Relaxed structures: Fm-3m NaCl(100) on I-42d ZnSnAs2(100)

9 cells of NaCl(100) on 2 of ZnSnAs2(100), with [01-1] along [010]; the film is strained by −0.6% and −0.6% in the plane and +0.5% along its normal. The learned potential PET-MAD placed the film on the substrate, for up to three pairs of terminations. DFT then relaxed up to 6 Å on each side of the interface, with the rest of the substrate held and the rest of the film rigid, and the same atoms of each slab alone.

The interface (64 As, 63 Cl, 63 Na, 32 Sn and 32 Zn atoms), relaxed in r2SCAN+rVV10:
254
Lattice="11.7013 0 0 0 11.709 0 0 0 57.6" pbc="T T F"
As 1.032 0.709 7.145
As 6.883 0.709 7.145
As 5.17 10.6 7.17
As 11.02 10.6 7.17
Sn 0.461 8.628 8.706
Sn 6.312 8.628 8.706
Sn 3.039 11.505 8.69
Sn 8.89 11.505 8.69
Zn 0.359 2.326 8.838
Zn 6.209 2.326 8.838
Zn 2.297 6.576 9.115
Zn 8.147 6.576 9.115
As 1.407 4.38 9.871
As 7.258 4.38 9.871
As 4.326 7.476 10.098
As 10.176 7.476 10.098
As 4.421 1.465 10.177
As 10.271 1.465 10.177
As 1.544 10.243 10.444
As 7.394 10.243 10.444
Zn 5.836 0.019 11.607
Zn 11.687 0.019 11.607
Sn 2.889 2.984 11.602
Sn 8.739 2.984 11.602
Sn 5.789 5.855 11.56
Sn 11.64 5.855 11.56
Zn 2.964 8.775 11.674
Zn 8.815 8.775 11.674
As 4.388 10.245 12.935
As 10.239 10.245 12.935
As 1.325 1.464 13.072
As 7.176 1.464 13.072
As 1.6 7.318 13.072
As 7.451 7.318 13.072
As 4.388 4.391 13.21
As 10.239 4.391 13.21
Sn 2.925 0 14.535
Sn 8.776 0 14.535
Zn 0 2.927 14.535
Zn 5.851 2.927 14.535
Zn 2.925 5.854 14.535
Zn 8.776 5.854 14.535
Sn 0 8.782 14.535
Sn 5.851 8.782 14.535
As 1.463 4.391 15.86
As 7.313 4.391 15.86
As 4.526 1.464 15.998
As 10.376 1.464 15.998
As 4.25 7.318 15.998
As 10.101 7.318 15.998
As 1.463 10.245 16.136
As 7.313 10.245 16.136
Zn 0 0 17.46
Zn 5.851 0 17.46
Sn 2.925 2.927 17.46
Sn 8.776 2.927 17.46
Sn 0 5.854 17.46
Sn 5.851 5.854 17.46
Zn 2.925 8.782 17.46
Zn 8.776 8.782 17.46
As 4.388 10.245 18.785
As 10.239 10.245 18.785
As 1.325 1.464 18.923
As 7.176 1.464 18.923
As 1.6 7.318 18.923
As 7.451 7.318 18.923
As 4.388 4.391 19.061
As 10.239 4.391 19.061
Sn 2.925 0 20.386
Sn 8.776 0 20.386
Zn 0 2.927 20.386
Zn 5.851 2.927 20.386
Zn 2.925 5.854 20.386
Zn 8.776 5.854 20.386
Sn 0 8.782 20.386
Sn 5.851 8.782 20.386
As 1.463 4.391 21.711
As 7.313 4.391 21.711
As 4.526 1.464 21.849
As 10.376 1.464 21.849
As 4.25 7.318 21.849
As 10.101 7.318 21.849
As 1.463 10.245 21.986
As 7.313 10.245 21.986
Zn 0 0 23.311
Zn 5.851 0 23.311
Sn 2.925 2.927 23.311
Sn 8.776 2.927 23.311
Sn 0 5.854 23.311
Sn 5.851 5.854 23.311
Zn 2.925 8.782 23.311
Zn 8.776 8.782 23.311
As 4.388 10.245 24.636
As 10.239 10.245 24.636
As 1.325 1.464 24.774
As 7.176 1.464 24.774
As 1.6 7.318 24.774
As 7.451 7.318 24.774
As 4.388 4.391 24.912
As 10.239 4.391 24.912
Zn 5.792 2.899 26.173
Zn 11.629 2.89 26.176
Zn 2.928 5.86 26.246
Sn 0.042 8.849 26.241
Sn 5.897 8.85 26.238
Zn 8.784 5.865 26.251
Sn 2.99 11.704 26.273
Sn 8.839 11.703 26.279
As 1.358 4.37 27.391
As 7.235 4.354 27.403
As 4.369 7.317 27.643
As 10.206 7.333 27.661
As 4.446 1.6 27.752
As 10.298 1.59 27.771
As 1.515 10.254 27.97
As 7.361 10.251 27.979
Zn 0.629 0.727 28.772
Zn 6.461 0.725 28.77
Zn 2.577 8.223 28.933
Zn 8.399 8.205 28.967
Sn 2.452 2.749 29.121
Sn 5.734 5.64 29.126
Sn 11.581 5.658 29.136
Sn 8.316 2.747 29.158
As 3.577 4.736 30.624
As 1.923 6.605 30.605
As 7.735 6.588 30.647
As 9.456 4.751 30.659
Cl 0.712 1.623 33.514
Cl 4.617 1.624 33.534
Cl 8.491 1.619 33.544
Cl 4.607 9.421 33.526
Cl 0.691 9.425 33.573
Cl 8.53 9.436 33.578
Na 2.688 3.602 33.703
Na 10.432 3.571 33.711
Na 2.627 7.45 33.682
Na 6.597 7.475 33.701
Na 2.657 11.371 33.675
Na 6.555 11.364 33.703
Na 10.461 11.386 33.703
Na 6.551 3.591 33.774
Cl 0.67 5.473 33.751
Cl 4.653 5.572 33.79
Na 10.456 7.448 33.768
Cl 8.503 5.506 33.908
Na 0.712 1.623 36.414
Na 4.603 1.614 36.429
Na 8.504 1.618 36.431
Na 0.707 9.427 36.432
Na 4.601 9.415 36.408
Na 8.511 9.426 36.436
Cl 2.657 11.377 36.434
Cl 6.553 11.375 36.447
Cl 10.46 11.383 36.45
Cl 6.546 3.543 36.509
Cl 10.459 3.538 36.493
Cl 2.664 3.555 36.471
Na 0.701 5.509 36.486
Na 4.613 5.537 36.503
Cl 2.646 7.485 36.469
Cl 6.56 7.504 36.495
Cl 10.465 7.491 36.507
Na 8.505 5.519 36.558
Cl 0.706 1.618 39.264
Cl 4.606 1.618 39.264
Cl 8.507 1.618 39.264
Na 2.656 3.57 39.264
Na 6.556 3.57 39.264
Na 10.457 3.57 39.264
Cl 0.706 5.521 39.264
Cl 4.606 5.521 39.264
Cl 8.507 5.521 39.264
Na 2.656 7.473 39.264
Na 6.556 7.473 39.264
Na 10.457 7.473 39.264
Cl 0.706 9.424 39.264
Cl 4.606 9.424 39.264
Cl 8.507 9.424 39.264
Na 2.656 11.376 39.264
Na 6.556 11.376 39.264
Na 10.457 11.376 39.264
Na 0.706 1.618 42.053
Na 4.606 1.618 42.053
Na 8.507 1.618 42.053
Cl 2.656 3.57 42.053
Cl 6.556 3.57 42.053
Cl 10.457 3.57 42.053
Na 0.706 5.521 42.053
Na 4.606 5.521 42.053
Na 8.507 5.521 42.053
Cl 2.656 7.473 42.053
Cl 6.556 7.473 42.053
Cl 10.457 7.473 42.053
Na 0.706 9.424 42.053
Na 4.606 9.424 42.053
Na 8.507 9.424 42.053
Cl 2.656 11.376 42.053
Cl 6.556 11.376 42.053
Cl 10.457 11.376 42.053
Cl 0.706 1.618 44.842
Cl 4.606 1.618 44.842
Cl 8.507 1.618 44.842
Na 2.656 3.57 44.842
Na 6.556 3.57 44.842
Na 10.457 3.57 44.842
Cl 0.706 5.521 44.842
Cl 4.606 5.521 44.842
Cl 8.507 5.521 44.842
Na 2.656 7.473 44.842
Na 6.556 7.473 44.842
Na 10.457 7.473 44.842
Cl 0.706 9.424 44.842
Cl 4.606 9.424 44.842
Cl 8.507 9.424 44.842
Na 2.656 11.376 44.842
Na 6.556 11.376 44.842
Na 10.457 11.376 44.842
Na 0.716 1.623 47.648
Na 4.617 1.623 47.648
Na 8.517 1.623 47.648
Cl 2.659 3.569 47.617
Cl 6.56 3.569 47.617
Cl 10.46 3.569 47.617
Na 0.716 5.526 47.648
Na 4.617 5.526 47.648
Na 8.517 5.526 47.648
Cl 2.659 7.472 47.617
Cl 6.56 7.472 47.617
Cl 10.46 7.472 47.617
Na 0.716 9.429 47.648
Na 4.617 9.429 47.648
Na 8.517 9.429 47.648
Cl 2.659 11.375 47.617
Cl 6.56 11.375 47.617
Cl 10.46 11.375 47.617
Na 2.659 3.569 50.363
Na 6.56 3.569 50.363
Na 10.46 3.569 50.363
Na 2.659 7.472 50.363
Na 6.56 7.472 50.363
Na 10.46 7.472 50.363
Na 2.659 11.375 50.363
Na 6.56 11.375 50.363
Na 10.46 11.375 50.363
Cl 0.709 1.616 50.471
Cl 4.609 1.616 50.471
Cl 8.51 1.616 50.471
Cl 0.709 5.519 50.471
Cl 4.609 5.519 50.471
Cl 8.51 5.519 50.471
Cl 0.709 9.422 50.471
Cl 4.609 9.422 50.471
Cl 8.51 9.422 50.471

The strained slab of Fm-3m NaCl(100) alone (63 Cl and 63 Na atoms), relaxed in r2SCAN+rVV10:
126
Lattice="11.7013 0 0 0 11.709 0 0 0 30.24" pbc="T T F"
Cl 3.819 2.703 6.707
Cl 7.719 2.702 6.705
Cl 11.619 2.702 6.705
Cl 3.817 6.606 6.706
Cl 7.718 6.604 6.708
Cl 11.618 6.606 6.708
Cl 3.818 10.508 6.704
Cl 7.719 10.507 6.705
Cl 11.619 10.507 6.706
Na 9.669 0.749 6.815
Na 1.87 0.751 6.816
Na 5.768 0.751 6.816
Na 1.866 4.655 6.816
Na 5.767 4.656 6.814
Na 9.67 4.656 6.815
Na 1.869 8.556 6.815
Na 5.768 8.555 6.817
Na 9.667 8.555 6.814
Na 3.818 2.702 9.52
Na 7.717 2.705 9.515
Na 11.619 2.702 9.52
Na 3.816 6.607 9.516
Na 7.716 6.606 9.52
Na 11.619 6.607 9.518
Na 3.816 10.509 9.517
Na 7.717 10.509 9.517
Na 11.619 10.508 9.513
Cl 1.867 0.751 9.553
Cl 5.768 0.752 9.554
Cl 9.668 0.752 9.553
Cl 1.866 4.654 9.554
Cl 5.767 4.655 9.553
Cl 9.668 4.655 9.555
Cl 1.868 8.557 9.553
Cl 5.767 8.559 9.553
Cl 9.667 8.557 9.555
Na 1.867 0.755 12.328
Na 5.767 0.755 12.328
Na 9.668 0.755 12.328
Cl 3.817 2.706 12.328
Cl 7.717 2.706 12.328
Cl 11.618 2.706 12.328
Na 1.867 4.658 12.328
Na 5.767 4.658 12.328
Na 9.668 4.658 12.328
Cl 3.817 6.609 12.328
Cl 7.717 6.609 12.328
Cl 11.618 6.609 12.328
Na 1.867 8.561 12.328
Na 5.767 8.561 12.328
Na 9.668 8.561 12.328
Cl 3.817 10.512 12.328
Cl 7.717 10.512 12.328
Cl 11.618 10.512 12.328
Cl 1.867 0.755 15.117
Cl 5.767 0.755 15.117
Cl 9.668 0.755 15.117
Na 3.817 2.706 15.117
Na 7.717 2.706 15.117
Na 11.618 2.706 15.117
Cl 1.867 4.658 15.117
Cl 5.767 4.658 15.117
Cl 9.668 4.658 15.117
Na 3.817 6.609 15.117
Na 7.717 6.609 15.117
Na 11.618 6.609 15.117
Cl 1.867 8.561 15.117
Cl 5.767 8.561 15.117
Cl 9.668 8.561 15.117
Na 3.817 10.512 15.117
Na 7.717 10.512 15.117
Na 11.618 10.512 15.117
Na 1.867 0.755 17.906
Na 5.767 0.755 17.906
Na 9.668 0.755 17.906
Cl 3.817 2.706 17.906
Cl 7.717 2.706 17.906
Cl 11.618 2.706 17.906
Na 1.867 4.658 17.906
Na 5.767 4.658 17.906
Na 9.668 4.658 17.906
Cl 3.817 6.609 17.906
Cl 7.717 6.609 17.906
Cl 11.618 6.609 17.906
Na 1.867 8.561 17.906
Na 5.767 8.561 17.906
Na 9.668 8.561 17.906
Cl 3.817 10.512 17.906
Cl 7.717 10.512 17.906
Cl 11.618 10.512 17.906
Cl 1.87 0.754 20.681
Cl 5.77 0.754 20.681
Cl 9.671 0.754 20.681
Na 3.828 2.711 20.712
Na 7.728 2.711 20.712
Na 11.628 2.711 20.712
Cl 1.87 4.657 20.681
Cl 5.77 4.657 20.681
Cl 9.671 4.657 20.681
Na 3.828 6.614 20.712
Na 7.728 6.614 20.712
Na 11.628 6.614 20.712
Cl 1.87 8.56 20.681
Cl 5.77 8.56 20.681
Cl 9.671 8.56 20.681
Na 3.828 10.517 20.712
Na 7.728 10.517 20.712
Na 11.628 10.517 20.712
Na 1.87 0.754 23.428
Na 5.77 0.754 23.428
Na 9.671 0.754 23.428
Na 1.87 4.657 23.428
Na 5.77 4.657 23.428
Na 9.671 4.657 23.428
Na 1.87 8.56 23.428
Na 5.77 8.56 23.428
Na 9.671 8.56 23.428
Cl 3.82 2.704 23.536
Cl 7.72 2.704 23.536
Cl 11.621 2.704 23.536
Cl 3.82 6.607 23.536
Cl 7.72 6.607 23.536
Cl 11.621 6.607 23.536
Cl 3.82 10.51 23.536
Cl 7.72 10.51 23.536
Cl 11.621 10.51 23.536

The interface (64 As, 63 Cl, 63 Na, 32 Sn and 32 Zn atoms), relaxed in r2SCAN+rVV10:
254
Lattice="11.7013 0 0 0 11.709 0 0 0 56" pbc="T T F"
Sn 5.369 6.289 6.659
Sn 11.219 6.289 6.659
Zn 5.843 0.044 8.317
Zn 11.693 0.044 8.317
As 1.626 1.674 8.438
As 7.476 1.674 8.438
As 4.205 10.082 8.46
As 10.055 10.082 8.46
As 0.973 6.69 8.836
As 6.824 6.69 8.836
As 4.992 4.964 8.856
As 10.843 4.964 8.856
Zn 0.171 2.835 10.037
Zn 6.022 2.835 10.037
Sn 2.871 0.051 10.067
Sn 8.722 0.051 10.067
Zn 3.015 5.795 10.13
Zn 8.865 5.795 10.13
Sn 5.757 8.783 10.149
Sn 11.607 8.783 10.149
As 1.502 4.369 11.446
As 7.352 4.369 11.446
As 4.541 1.495 11.538
As 10.391 1.495 11.538
As 4.187 7.327 11.637
As 10.038 7.327 11.637
As 1.461 10.225 11.707
As 7.312 10.225 11.707
Zn 0 0 13.038
Zn 5.851 0 13.038
Sn 2.925 2.927 13.038
Sn 8.776 2.927 13.038
Sn 0 5.854 13.038
Sn 5.851 5.854 13.038
Zn 2.925 8.782 13.038
Zn 8.776 8.782 13.038
As 4.388 10.245 14.363
As 10.239 10.245 14.363
As 1.325 1.464 14.501
As 7.176 1.464 14.501
As 1.6 7.318 14.501
As 7.451 7.318 14.501
As 4.388 4.391 14.639
As 10.239 4.391 14.639
Sn 2.925 0 15.964
Sn 8.776 0 15.964
Zn 0 2.927 15.964
Zn 5.851 2.927 15.964
Zn 2.925 5.854 15.964
Zn 8.776 5.854 15.964
Sn 0 8.782 15.964
Sn 5.851 8.782 15.964
As 1.463 4.391 17.289
As 7.313 4.391 17.289
As 4.526 1.464 17.426
As 10.376 1.464 17.426
As 4.25 7.318 17.426
As 10.101 7.318 17.426
As 1.463 10.245 17.564
As 7.313 10.245 17.564
Zn 0 0 18.889
Zn 5.851 0 18.889
Sn 2.925 2.927 18.889
Sn 8.776 2.927 18.889
Sn 0 5.854 18.889
Sn 5.851 5.854 18.889
Zn 2.925 8.782 18.889
Zn 8.776 8.782 18.889
As 4.388 10.245 20.214
As 10.239 10.245 20.214
As 1.325 1.464 20.352
As 7.176 1.464 20.352
As 1.6 7.318 20.352
As 7.451 7.318 20.352
As 4.388 4.391 20.489
As 10.239 4.391 20.489
Sn 2.925 0 21.814
Sn 8.776 0 21.814
Zn 0 2.927 21.814
Zn 5.851 2.927 21.814
Zn 2.925 5.854 21.814
Zn 8.776 5.854 21.814
Sn 0 8.782 21.814
Sn 5.851 8.782 21.814
As 1.463 4.391 23.139
As 7.313 4.391 23.139
As 4.526 1.464 23.277
As 10.376 1.464 23.277
As 4.25 7.318 23.277
As 10.101 7.318 23.277
As 1.463 10.245 23.415
As 7.313 10.245 23.415
Zn 0 0 24.74
Zn 5.851 0 24.74
Sn 2.925 2.927 24.74
Sn 8.776 2.927 24.74
Sn 0 5.854 24.74
Sn 5.851 5.854 24.74
Zn 2.925 8.782 24.74
Zn 8.776 8.782 24.74
As 4.391 10.231 25.972
As 10.268 10.213 26.03
As 1.298 1.498 26.218
As 7.176 1.467 26.178
As 1.612 7.305 26.218
As 7.464 7.314 26.163
As 4.368 4.413 26.358
As 10.226 4.401 26.38
Zn 5.896 2.959 27.644
Sn 5.795 8.74 27.581
Sn 2.905 11.641 27.563
Sn 8.77 11.659 27.592
Zn 8.768 5.929 27.727
Sn 11.65 8.718 27.691
Zn 0.041 2.984 27.766
Zn 2.957 5.926 27.783
As 4.677 1.202 29.112
As 6.92 4.782 29.145
As 4.575 7.16 29.249
As 7.101 10.386 29.189
As 10.377 1.313 29.259
As 1.245 4.677 29.294
As 10.35 7.088 29.281
As 1.287 10.42 29.26
Zn 8.686 8.68 29.397
Zn 2.995 8.829 29.474
Sn 2.985 2.983 29.568
Sn 8.526 2.991 29.55
Na 5.751 0.614 32.346
Cl 7.775 2.624 32.283
Cl 3.746 2.797 32.318
Na 5.798 4.777 32.363
Cl 3.781 10.46 32.441
Na 9.737 0.647 32.525
Cl 7.755 6.623 32.518
Na 5.745 8.507 32.477
Na 1.79 0.657 32.573
Cl 11.602 2.69 32.563
Na 1.755 4.732 32.572
Na 9.704 8.524 32.637
Cl 11.608 10.446 32.639
Cl 7.746 10.47 32.645
Na 9.739 4.739 32.654
Cl 3.759 6.577 32.65
Cl 11.623 6.633 32.727
Na 1.834 8.53 32.695
Cl 5.744 0.776 35.227
Cl 5.784 4.61 35.249
Cl 1.889 0.75 35.325
Cl 9.654 0.756 35.343
Na 3.811 2.714 35.345
Na 7.713 2.675 35.349
Na 11.613 2.687 35.346
Na 7.7 6.61 35.325
Cl 5.755 8.547 35.338
Na 3.831 10.494 35.307
Cl 1.865 4.622 35.37
Cl 9.637 4.626 35.365
Na 3.819 6.584 35.367
Na 11.62 6.603 35.418
Cl 9.655 8.542 35.407
Cl 1.878 8.565 35.416
Na 7.704 10.497 35.361
Na 11.603 10.496 35.38
Na 1.862 0.741 38.144
Na 5.763 0.741 38.144
Na 9.663 0.741 38.144
Cl 3.812 2.692 38.144
Cl 7.713 2.692 38.144
Cl 11.613 2.692 38.144
Na 1.862 4.644 38.144
Na 5.763 4.644 38.144
Na 9.663 4.644 38.144
Cl 3.812 6.595 38.144
Cl 7.713 6.595 38.144
Cl 11.613 6.595 38.144
Na 1.862 8.547 38.144
Na 5.763 8.547 38.144
Na 9.663 8.547 38.144
Cl 3.812 10.498 38.144
Cl 7.713 10.498 38.144
Cl 11.613 10.498 38.144
Cl 1.862 0.741 40.933
Cl 5.763 0.741 40.933
Cl 9.663 0.741 40.933
Na 3.812 2.692 40.933
Na 7.713 2.692 40.933
Na 11.613 2.692 40.933
Cl 1.862 4.644 40.933
Cl 5.763 4.644 40.933
Cl 9.663 4.644 40.933
Na 3.812 6.595 40.933
Na 7.713 6.595 40.933
Na 11.613 6.595 40.933
Cl 1.862 8.547 40.933
Cl 5.763 8.547 40.933
Cl 9.663 8.547 40.933
Na 3.812 10.498 40.933
Na 7.713 10.498 40.933
Na 11.613 10.498 40.933
Na 1.862 0.741 43.722
Na 5.763 0.741 43.722
Na 9.663 0.741 43.722
Cl 3.812 2.692 43.722
Cl 7.713 2.692 43.722
Cl 11.613 2.692 43.722
Na 1.862 4.644 43.722
Na 5.763 4.644 43.722
Na 9.663 4.644 43.722
Cl 3.812 6.595 43.722
Cl 7.713 6.595 43.722
Cl 11.613 6.595 43.722
Na 1.862 8.547 43.722
Na 5.763 8.547 43.722
Na 9.663 8.547 43.722
Cl 3.812 10.498 43.722
Cl 7.713 10.498 43.722
Cl 11.613 10.498 43.722
Cl 1.865 0.74 46.497
Cl 5.766 0.74 46.497
Cl 9.666 0.74 46.497
Na 3.823 2.697 46.528
Na 7.723 2.697 46.528
Na 11.624 2.697 46.528
Cl 1.865 4.643 46.497
Cl 5.766 4.643 46.497
Cl 9.666 4.643 46.497
Na 3.823 6.6 46.528
Na 7.723 6.6 46.528
Na 11.624 6.6 46.528
Cl 1.865 8.546 46.497
Cl 5.766 8.546 46.497
Cl 9.666 8.546 46.497
Na 3.823 10.503 46.528
Na 7.723 10.503 46.528
Na 11.624 10.503 46.528
Na 1.865 0.74 49.244
Na 5.766 0.74 49.244
Na 9.666 0.74 49.244
Na 1.865 4.643 49.244
Na 5.766 4.643 49.244
Na 9.666 4.643 49.244
Na 1.865 8.546 49.244
Na 5.766 8.546 49.244
Na 9.666 8.546 49.244
Cl 3.815 2.69 49.352
Cl 7.716 2.69 49.352
Cl 11.616 2.69 49.352
Cl 3.815 6.593 49.352
Cl 7.716 6.593 49.352
Cl 11.616 6.593 49.352
Cl 3.815 10.496 49.352
Cl 7.716 10.496 49.352
Cl 11.616 10.496 49.352
